Relaxed surfaces of VLi3O4 (I-42m)

Miller indices refer to the conventional cell with roughly a = 4.4 Å, c = 8.7 Å. A slab's termination, or an adsorbate's site, needn't be the most stable one. Unless it was free, the lattice is the bulk crystal's, which may come from another functional.

A (112) slab (15 Li, 20 O and 5 V atoms), relaxed in r2SCAN+rVV10 with the first 16 atoms held:
40
Lattice="5.2959 0 0 0 6.219 0 0 0 26.9219" pbc="T T F"
O 1.623 0 12.091
O 4.314 1.71 12.314
O 1.44 3.11 12.342
O 4.314 4.509 12.314
Li 5.114 0 12.894
Li 2.467 1.555 12.894
V 5.114 3.11 12.894
Li 2.467 4.664 12.894
O 5.093 3.11 14.608
O 2.489 1.4 14.831
O 2.489 4.819 14.831
O 4.911 0 14.859
V 3.289 0 15.412
Li 0.641 1.555 15.412
Li 3.289 3.11 15.412
Li 0.641 4.664 15.412
O 2.77 1.69 7.357
O 5.184 3.11 7.416
O 2.77 4.529 7.357
Li 3.276 0 7.89
Li 1.006 1.758 7.871
V 3.554 3.11 7.879
Li 1.006 4.461 7.871
O 3.47 3.11 9.614
O 3.277 0 9.841
O 0.858 1.388 9.762
O 0.858 4.831 9.762
V 1.654 0 10.378
Li 4.301 1.572 10.373
Li 1.685 3.11 10.385
Li 4.301 4.647 10.373
O 3.268 0 17.137
O 3.115 3.11 17.345
O 0.637 1.666 17.353
O 0.637 4.553 17.353
Li 1.42 0 17.733
Li 4.121 1.603 17.783
Li 4.121 4.616 17.783
V 1.462 3.11 17.93
O 1.471 3.11 19.538

A (110) slab (12 Li, 16 O and 4 V atoms), relaxed in r2SCAN+rVV10:
32
Lattice="5.2959 0 0 -1.6444 5.0341 0 0 0 26.9981" pbc="T T F"
O -1.106 4.517 7.355
Li 0.287 3.507 7.882
V 5.103 0.013 8.722
O -0.005 1.762 8.787
O 1.855 4.326 8.788
Li 1.876 2.354 9.068
O -0.954 4.407 10.082
Li 4.444 2.489 10.368
Li 0.901 4.906 10.368
O 2.644 1.797 10.649
Li 3.585 4.956 11.839
O 0.165 1.882 11.945
O 1.794 4.128 11.945
V 1.788 2.418 12.004
O 2.557 1.861 13.429
Li 4.422 2.429 13.499
Li 0.952 4.946 13.499
O -0.913 4.378 13.569
V 3.614 4.935 14.994
O -0.032 1.611 15.053
O 1.991 4.399 15.053
Li 1.76 2.439 15.159
O -0.826 4.314 16.349
Li 4.371 2.389 16.63
Li 0.974 5.006 16.63
O 2.517 1.89 16.916
Li 3.701 4.871 17.93
O 0.03 1.809 18.211
O 1.821 4.279 18.211
V 1.633 2.53 18.276
Li 3.757 0.99 19.116
O 2.364 2 19.643

A (101) slab (18 Li, 24 O and 6 V atoms), relaxed in r2SCAN+rVV10 with the first 18 atoms held:
48
Lattice="5.2959 0 0 -1.6444 8.0012 0 0 0 26.2986" pbc="T T F"
Li 3.47 3.25 11.193
Li 0 7.251 11.193
O 0.844 0.944 11.818
O 2.67 4.944 11.818
Li 4.292 0.458 12.171
Li 0.822 4.459 12.171
O 3.266 2.014 12.72
O -0.204 6.015 12.72
V 1.644 1.666 13.149
V 3.47 5.667 13.149
O 0.844 3.119 13.579
O 2.67 7.12 13.579
Li 4.292 2.875 14.127
Li 0.822 6.876 14.127
O 1.623 0.589 14.481
O 3.448 4.589 14.481
Li 5.114 0.083 15.106
Li 1.644 4.083 15.106
Li 1.807 6.426 7.495
O 2.795 0.056 7.89
O 4.417 4.251 7.909
Li 2.728 3.633 8.367
Li -0.606 7.803 8.478
O 1.635 5.132 8.737
O -0.142 1.133 8.892
V 3.535 0.828 9.236
V -0.028 4.849 9.201
O 2.688 2.273 9.65
O -0.789 6.338 9.649
Li 0.838 2.088 10.222
Li 2.652 6.037 10.217
O -0.053 3.776 10.546
O 1.802 7.746 10.569
O 4.309 1.768 15.74
O 0.871 5.765 15.738
Li 2.475 1.291 16.109
Li -0.999 5.329 16.066
O 1.442 2.876 16.609
O 3.27 6.867 16.685
V -0.19 2.53 17.06
V 1.63 6.505 17.092
O 4.275 4.004 17.519
O 0.758 7.895 17.458
Li 2.46 3.82 17.852
Li -1.044 7.931 17.898
O -0.144 1.537 18.381
O 1.586 5.4 18.417
Li -0.075 4.835 18.816

A (111) slab (21 Li, 28 O and 7 V atoms), relaxed in r2SCAN+rVV10 with the first 24 atoms held:
56
Lattice="6.219 0 0 -3.1095 9.1202 0 0 0 25.9611" pbc="T T F"
O -1.4 7.131 10.845
O 1.4 7.131 10.845
V 0 8.06 11.182
Li 3.11 8.06 11.182
O 3.11 4.482 11.373
O 0 4.376 11.665
Li -1.555 5.515 11.913
Li 1.555 5.515 11.913
O 1.4 2.041 12.307
O 4.819 2.041 12.307
V 0 2.97 12.644
Li 3.11 2.97 12.644
O 0 8.512 12.835
O 3.11 8.406 13.126
Li 1.555 0.425 13.374
Li 4.664 0.425 13.374
O -1.71 6.071 13.768
O 1.71 6.071 13.768
Li 0 7 14.105
V 3.11 7 14.105
O 0 3.422 14.296
O 3.11 3.316 14.588
Li 1.555 4.455 14.836
Li 4.664 4.455 14.836
O 0.095 1.458 7.27
Li 1.219 2.774 7.56
O -1.648 8.269 7.988
O 1.732 8.277 7.953
V 0.042 0.083 8.218
Li 0.048 8.981 8.259
O 3.147 5.489 8.801
Li -1.735 6.748 8.978
Li 1.818 6.776 8.988
O 1.683 3.158 9.305
O 4.507 3.142 9.419
V 3.124 4.061 9.709
O 0.021 0.51 9.923
Li -0.015 3.68 9.899
O 3.118 0.338 10.208
Li 1.57 1.471 10.416
Li 4.673 1.459 10.406
O 4.543 0.965 15.219
O 1.681 0.976 15.263
Li 0.006 1.855 15.378
V 3.121 1.904 15.578
O 3.099 7.496 15.758
O -0.031 7.369 16.005
Li 1.472 8.43 16.131
Li -1.511 8.442 16.157
O 1.421 5.047 16.649
O -1.491 4.998 16.746
Li 3.059 5.9 16.792
V -0.002 5.932 17.042
O 3.194 2.274 17.191
Li 4.021 3.728 17.834
O 0.05 6.416 18.582
